Relaxed structures: F-43m CdTe(100) on P42/mnm TiO2(100)

4 cells of CdTe(100) on 6 of TiO2(100), with [01-1] along [001]; the film is strained by −0.6% and −3.9% in the plane and +3.2% along its normal. The learned potential PET-MAD placed the film on the substrate, for up to three pairs of terminations. DFT then relaxed up to 6 Å on each side of the interface, with the rest of the substrate held and the rest of the film rigid, and the same atoms of each slab alone.

The interface (28 Cd, 96 O, 28 Te and 48 Ti atoms), relaxed in r2SCAN+rVV10:
200
Lattice="8.8722 0 0 0 9.175 0 0 0 56" pbc="T T F"
O 2.956 1.715 7.542
O 5.913 1.715 7.542
O 8.87 1.715 7.542
O 2.956 6.302 7.542
O 5.913 6.302 7.542
O 8.87 6.302 7.542
Ti 1.475 2.211 8.517
Ti 4.433 2.211 8.517
Ti 7.39 2.211 8.517
Ti 1.475 6.798 8.517
Ti 4.433 6.798 8.517
Ti 7.39 6.798 8.517
O 0.003 3.413 9.298
O 2.96 3.413 9.298
O 5.918 3.413 9.298
O 0.003 8 9.298
O 2.96 8 9.298
O 5.918 8 9.298
O 1.48 1.005 9.885
O 4.437 1.005 9.885
O 7.394 1.005 9.885
O 1.48 5.592 9.885
O 4.437 5.592 9.885
O 7.394 5.592 9.885
Ti 2.948 4.555 10.758
Ti 5.905 4.555 10.758
Ti 8.863 4.555 10.758
Ti 2.948 9.142 10.758
Ti 5.905 9.142 10.758
Ti 8.863 9.142 10.758
O 1.478 3.74 11.653
O 4.436 3.74 11.653
O 7.393 3.74 11.653
O 1.478 8.327 11.653
O 4.436 8.327 11.653
O 7.393 8.327 11.653
O 0.001 1.45 12.167
O 2.958 1.45 12.167
O 5.915 1.45 12.167
O 0.001 6.037 12.167
O 2.958 6.037 12.167
O 5.915 6.037 12.167
Ti 1.479 2.294 13.072
Ti 4.436 2.294 13.072
Ti 7.394 2.294 13.072
Ti 1.479 6.881 13.072
Ti 4.436 6.881 13.072
Ti 7.394 6.881 13.072
O 0 3.192 13.97
O 2.957 3.192 13.97
O 5.915 3.192 13.97
O 0 7.779 13.97
O 2.957 7.779 13.97
O 5.915 7.779 13.97
O 1.479 0.898 14.468
O 4.436 0.898 14.468
O 7.394 0.898 14.468
O 1.479 5.485 14.468
O 4.436 5.485 14.468
O 7.394 5.485 14.468
Ti 0 0 15.366
Ti 2.957 0 15.366
Ti 5.915 0 15.366
Ti 0 4.588 15.366
Ti 2.957 4.588 15.366
Ti 5.915 4.588 15.366
O 1.479 3.689 16.264
O 4.436 3.689 16.264
O 7.394 3.689 16.264
O 1.479 8.277 16.264
O 4.436 8.277 16.264
O 7.394 8.277 16.264
O 0 1.396 16.761
O 2.957 1.396 16.761
O 5.915 1.396 16.761
O 0 5.983 16.761
O 2.957 5.983 16.761
O 5.915 5.983 16.761
Ti 1.479 2.294 17.659
Ti 4.436 2.294 17.659
Ti 7.394 2.294 17.659
Ti 1.479 6.881 17.659
Ti 4.436 6.881 17.659
Ti 7.394 6.881 17.659
O 0 3.192 18.557
O 2.957 3.192 18.557
O 5.915 3.192 18.557
O 0 7.779 18.557
O 2.957 7.779 18.557
O 5.915 7.779 18.557
O 1.479 0.898 19.055
O 4.436 0.898 19.055
O 7.394 0.898 19.055
O 1.479 5.485 19.055
O 4.436 5.485 19.055
O 7.394 5.485 19.055
Ti 0 0 19.953
Ti 2.957 0 19.953
Ti 5.915 0 19.953
Ti 0 4.588 19.953
Ti 2.957 4.588 19.953
Ti 5.915 4.588 19.953
O 1.478 3.723 20.85
O 4.437 3.731 20.852
O 7.393 3.73 20.852
O 1.478 8.319 20.854
O 4.438 8.313 20.851
O 7.392 8.315 20.852
O 2.957 1.429 21.382
O 5.915 1.443 21.376
O 8.871 1.43 21.381
O 2.957 6.02 21.383
O 5.915 6.018 21.383
O 8.871 6.024 21.381
Ti 1.475 2.251 22.263
Ti 4.44 2.283 22.268
Ti 7.385 2.284 22.271
Ti 4.437 6.848 22.269
Ti 1.477 6.867 22.27
Ti 7.394 6.855 22.273
O 0.003 3.307 23.115
O 2.949 3.307 23.107
O 5.918 3.314 23.15
O 2.973 7.898 23.12
O 5.914 7.897 23.127
O 8.855 7.9 23.133
O 4.435 1.111 23.713
O 7.396 1.106 23.716
O 1.477 5.705 23.714
O 4.442 5.694 23.745
O 7.386 5.694 23.738
O 1.476 1.105 23.756
Ti 2.968 4.514 24.476
Ti 8.86 4.524 24.477
Ti 0.004 9.087 24.538
Ti 2.948 9.088 24.513
Ti 5.917 9.141 24.464
Ti 5.913 4.501 24.578
O 4.399 3.913 25.441
O 1.486 8.447 25.395
O 7.431 3.95 25.469
O 1.478 3.979 25.46
O 4.454 8.594 25.495
O 7.362 8.598 25.506
Cd 5.738 8.426 27.676
Cd 1.241 3.841 27.845
Te 5.712 1.904 28.043
Te 5.716 5.786 28.034
Te 1.236 1.196 28.102
Te 1.239 6.501 28.089
Cd 3.513 1.536 29.796
Cd 7.875 1.545 29.828
Cd 3.482 6.133 29.788
Cd 7.906 6.136 29.821
Te 3.462 3.84 31.458
Te 7.919 3.845 31.477
Te 3.491 8.422 31.463
Te 7.89 8.428 31.479
Cd 1.254 3.847 33.182
Cd 5.691 3.847 33.182
Cd 1.254 8.434 33.182
Cd 5.691 8.434 33.182
Te 1.254 1.553 34.824
Te 5.69 1.553 34.824
Te 1.254 6.14 34.824
Te 5.69 6.14 34.824
Cd 3.472 1.553 36.55
Cd 7.908 1.553 36.55
Cd 3.472 6.14 36.55
Cd 7.908 6.14 36.55
Te 3.472 3.846 38.192
Te 7.908 3.846 38.192
Te 3.472 8.434 38.192
Te 7.908 8.434 38.192
Cd 1.254 3.847 39.919
Cd 5.691 3.847 39.919
Cd 1.254 8.434 39.919
Cd 5.691 8.434 39.919
Te 1.254 1.553 41.56
Te 5.69 1.553 41.56
Te 1.254 6.14 41.56
Te 5.69 6.14 41.56
Cd 3.472 1.553 43.287
Cd 7.908 1.553 43.287
Cd 3.472 6.14 43.287
Cd 7.908 6.14 43.287
Te 3.471 3.831 44.92
Te 7.905 3.863 44.921
Te 7.908 8.419 44.92
Te 3.469 8.451 44.921
Cd 1.254 3.853 46.655
Cd 5.689 3.852 46.659
Cd 1.253 8.439 46.659
Cd 5.69 8.44 46.655
Te 0.859 1.559 48.342
Te 6.079 1.556 48.346
Te 1.643 6.143 48.346
Te 5.295 6.147 48.342
Cd 3.468 1.556 48.417
Cd 7.904 6.143 48.417

The strained slab of F-43m CdTe(100) alone (28 Cd and 28 Te atoms), relaxed in r2SCAN+rVV10:
56
Lattice="8.8722 0 0 0 9.175 0 0 0 33.6" pbc="T T F"
Te 1.244 1.225 6.637
Te 5.679 1.927 6.638
Cd 1.241 3.87 6.58
Te 5.679 5.813 6.636
Te 1.242 6.514 6.639
Cd 5.677 8.457 6.578
Cd 3.461 1.575 8.398
Cd 7.898 1.573 8.397
Cd 3.462 6.162 8.396
Cd 7.896 6.162 8.398
Te 3.445 3.869 10.057
Te 7.915 3.868 10.056
Te 3.479 8.456 10.056
Te 7.881 8.456 10.057
Cd 1.244 3.871 11.775
Cd 5.68 3.871 11.775
Cd 1.244 8.459 11.775
Cd 5.68 8.459 11.775
Te 1.244 1.577 13.416
Te 5.68 1.577 13.416
Te 1.244 6.164 13.416
Te 5.68 6.164 13.416
Cd 3.462 1.577 15.143
Cd 7.898 1.577 15.143
Cd 3.462 6.165 15.143
Cd 7.898 6.165 15.143
Te 3.462 3.871 16.785
Te 7.898 3.871 16.785
Te 3.462 8.458 16.785
Te 7.898 8.458 16.785
Cd 1.244 3.871 18.511
Cd 5.68 3.871 18.511
Cd 1.244 8.459 18.511
Cd 5.68 8.459 18.511
Te 1.244 1.577 20.153
Te 5.68 1.577 20.153
Te 1.244 6.164 20.153
Te 5.68 6.164 20.153
Cd 3.462 1.577 21.88
Cd 7.898 1.577 21.88
Cd 3.462 6.165 21.88
Cd 7.898 6.165 21.88
Te 3.461 3.855 23.513
Te 7.894 3.888 23.514
Te 7.897 8.443 23.513
Te 3.458 8.475 23.514
Cd 1.243 3.877 25.248
Cd 5.679 8.464 25.248
Cd 5.678 3.876 25.252
Cd 1.242 8.464 25.252
Te 0.848 1.583 26.935
Te 6.069 1.58 26.938
Te 1.633 6.168 26.938
Te 5.284 6.171 26.935
Cd 3.458 1.58 27.01
Cd 7.894 6.168 27.01

The interface (28 Cd, 96 O, 28 Te and 48 Ti atoms), relaxed in r2SCAN+rVV10:
200
Lattice="8.8722 0 0 0 9.175 0 0 0 57.6" pbc="T T F"
O 2.956 1.715 7.146
O 5.913 1.715 7.146
O 8.87 1.715 7.146
O 2.956 6.302 7.146
O 5.913 6.302 7.146
O 8.87 6.302 7.146
Ti 1.475 2.211 8.12
Ti 4.433 2.211 8.12
Ti 7.39 2.211 8.12
Ti 1.475 6.798 8.12
Ti 4.433 6.798 8.12
Ti 7.39 6.798 8.12
O 0.003 3.413 8.902
O 2.96 3.413 8.902
O 5.918 3.413 8.902
O 0.003 8 8.902
O 2.96 8 8.902
O 5.918 8 8.902
O 1.48 1.005 9.489
O 4.437 1.005 9.489
O 7.394 1.005 9.489
O 1.48 5.592 9.489
O 4.437 5.592 9.489
O 7.394 5.592 9.489
Ti 2.948 4.555 10.362
Ti 5.905 4.555 10.362
Ti 8.863 4.555 10.362
Ti 2.948 9.142 10.362
Ti 5.905 9.142 10.362
Ti 8.863 9.142 10.362
O 1.478 3.74 11.257
O 4.436 3.74 11.257
O 7.393 3.74 11.257
O 1.478 8.327 11.257
O 4.436 8.327 11.257
O 7.393 8.327 11.257
O 0.001 1.45 11.771
O 2.958 1.45 11.771
O 5.915 1.45 11.771
O 0.001 6.037 11.771
O 2.958 6.037 11.771
O 5.915 6.037 11.771
Ti 1.479 2.294 12.676
Ti 4.436 2.294 12.676
Ti 7.394 2.294 12.676
Ti 1.479 6.881 12.676
Ti 4.436 6.881 12.676
Ti 7.394 6.881 12.676
O 0 3.192 13.574
O 2.957 3.192 13.574
O 5.915 3.192 13.574
O 0 7.779 13.574
O 2.957 7.779 13.574
O 5.915 7.779 13.574
O 1.479 0.898 14.072
O 4.436 0.898 14.072
O 7.394 0.898 14.072
O 1.479 5.485 14.072
O 4.436 5.485 14.072
O 7.394 5.485 14.072
Ti 0 0 14.969
Ti 2.957 0 14.969
Ti 5.915 0 14.969
Ti 0 4.588 14.969
Ti 2.957 4.588 14.969
Ti 5.915 4.588 14.969
O 1.479 3.689 15.867
O 4.436 3.689 15.867
O 7.394 3.689 15.867
O 1.479 8.277 15.867
O 4.436 8.277 15.867
O 7.394 8.277 15.867
O 0 1.396 16.365
O 2.957 1.396 16.365
O 5.915 1.396 16.365
O 0 5.983 16.365
O 2.957 5.983 16.365
O 5.915 5.983 16.365
Ti 1.479 2.294 17.263
Ti 4.436 2.294 17.263
Ti 7.394 2.294 17.263
Ti 1.479 6.881 17.263
Ti 4.436 6.881 17.263
Ti 7.394 6.881 17.263
O 0 3.192 18.161
O 2.957 3.192 18.161
O 5.915 3.192 18.161
O 0 7.779 18.161
O 2.957 7.779 18.161
O 5.915 7.779 18.161
O 1.479 0.898 18.659
O 4.436 0.898 18.659
O 7.394 0.898 18.659
O 1.479 5.485 18.659
O 4.436 5.485 18.659
O 7.394 5.485 18.659
Ti 0 0 19.557
Ti 2.957 0 19.557
Ti 5.915 0 19.557
Ti 0 4.588 19.557
Ti 2.957 4.588 19.557
Ti 5.915 4.588 19.557
O 1.482 3.718 20.46
O 4.43 3.73 20.458
O 7.398 3.731 20.451
O 1.475 8.319 20.451
O 4.442 8.317 20.457
O 7.391 8.306 20.46
O 0.003 1.431 20.967
O 2.965 1.42 20.989
O 5.909 1.444 20.971
O 2.963 6.032 20.971
O 5.909 6.007 20.988
O 8.871 6.018 20.967
Ti 1.48 2.235 21.836
Ti 7.395 6.822 21.835
Ti 4.457 2.285 21.896
Ti 7.375 2.293 21.869
Ti 1.499 6.881 21.87
Ti 4.416 6.872 21.895
O 0.028 3.284 22.723
O 2.944 3.275 22.743
O 5.915 3.317 22.732
O 2.957 7.904 22.732
O 5.931 7.863 22.74
O 8.846 7.871 22.725
O 4.456 1.101 23.338
O 7.39 1.08 23.257
O 1.484 5.668 23.26
O 4.418 5.688 23.335
O 1.453 1.077 23.353
O 7.421 5.664 23.352
Ti 0.014 4.49 24.084
Ti 2.965 4.522 24.065
Ti 5.907 9.108 24.063
Ti 8.86 9.08 24.084
Ti 5.971 4.539 24.192
Ti 2.904 9.125 24.194
O 7.435 3.822 25.023
O 1.439 8.413 25.026
O 4.422 3.953 25.08
O 1.497 4.129 25.131
O 4.453 8.528 25.073
O 7.377 8.722 25.131
Te 2.929 1.651 26.737
Te 5.979 6.243 26.738
Cd 4.569 4.013 27.632
Cd 4.339 8.597 27.633
Cd 0.896 1.538 28.579
Cd 8.015 6.127 28.578
Te 0.069 3.856 29.931
Te 8.839 8.444 29.932
Te 4.538 2.801 30.107
Te 4.369 7.389 30.11
Cd 2.422 3.785 31.635
Cd 6.487 8.372 31.635
Cd 6.628 3.743 31.667
Cd 2.279 8.331 31.668
Te 2.236 1.421 33.314
Te 6.672 1.421 33.314
Te 2.236 6.009 33.314
Te 6.672 6.009 33.314
Cd 0.018 1.421 35.041
Cd 4.454 1.421 35.041
Cd 0.018 6.009 35.041
Cd 4.454 6.009 35.041
Te 0.018 3.715 36.682
Te 4.454 3.715 36.682
Te 0.018 8.303 36.682
Te 4.454 8.303 36.682
Cd 2.236 3.715 38.409
Cd 6.672 3.715 38.409
Cd 2.236 8.303 38.409
Cd 6.672 8.303 38.409
Te 2.236 1.421 40.051
Te 6.672 1.421 40.051
Te 2.236 6.009 40.051
Te 6.672 6.009 40.051
Cd 0.018 1.421 41.778
Cd 4.454 1.421 41.778
Cd 0.018 6.009 41.778
Cd 4.454 6.009 41.778
Te 0.018 3.715 43.419
Te 4.454 3.715 43.419
Te 0.018 8.303 43.419
Te 4.454 8.303 43.419
Cd 2.261 3.721 45.142
Cd 6.649 3.729 45.14
Cd 2.213 8.317 45.14
Cd 6.698 8.309 45.142
Te 2.241 1.429 46.803
Te 6.671 1.429 46.792
Te 2.235 6.017 46.792
Te 6.677 6.016 46.803
Cd 4.466 0.828 48.43
Cd 0.019 2.016 48.417
Cd 0.03 5.415 48.43
Cd 4.455 6.604 48.417
Te 8.865 3.707 50.494
Te 4.429 8.294 50.494

The strained slab of F-43m CdTe(100) alone (28 Cd and 28 Te atoms), relaxed in r2SCAN+rVV10:
56
Lattice="8.8722 0 0 0 9.175 0 0 0 38.4" pbc="T T F"
Te 2.247 1.474 7.101
Te 6.684 5.975 7.103
Cd 0.576 1.483 9.187
Cd 3.914 1.479 9.191
Cd 5.012 6.056 9.187
Cd 8.35 6.065 9.191
Te 4.464 8.35 10.747
Te 0.026 3.767 10.759
Te 4.459 3.765 10.761
Te 0.024 8.358 10.75
Cd 6.679 3.738 12.487
Cd 2.241 3.773 12.49
Cd 2.245 8.325 12.483
Cd 6.678 8.361 12.486
Te 2.241 1.463 14.12
Te 6.677 1.463 14.12
Te 2.241 6.05 14.12
Te 6.677 6.05 14.12
Cd 0.023 1.463 15.847
Cd 4.459 1.463 15.847
Cd 0.023 6.05 15.847
Cd 4.459 6.05 15.847
Te 0.023 3.756 17.488
Te 4.459 3.756 17.488
Te 0.023 8.344 17.488
Te 4.459 8.344 17.488
Cd 2.241 3.757 19.215
Cd 6.677 3.757 19.215
Cd 2.241 8.344 19.215
Cd 6.677 8.344 19.215
Te 2.241 1.463 20.857
Te 6.677 1.463 20.857
Te 2.241 6.05 20.857
Te 6.677 6.05 20.857
Cd 0.023 1.463 22.584
Cd 4.459 1.463 22.584
Cd 0.023 6.05 22.584
Cd 4.459 6.05 22.584
Te 0.023 3.756 24.225
Te 4.459 3.756 24.225
Te 0.023 8.344 24.225
Te 4.459 8.344 24.225
Cd 2.267 3.763 25.948
Cd 6.654 3.771 25.946
Cd 2.218 8.358 25.946
Cd 6.703 8.35 25.948
Te 2.247 1.47 27.609
Te 6.677 1.471 27.598
Te 2.241 6.058 27.598
Te 6.683 6.058 27.609
Cd 4.471 0.869 29.236
Cd 0.025 2.057 29.223
Cd 0.035 5.456 29.236
Cd 4.461 6.645 29.223
Te 8.87 3.748 31.3
Te 4.434 8.335 31.3
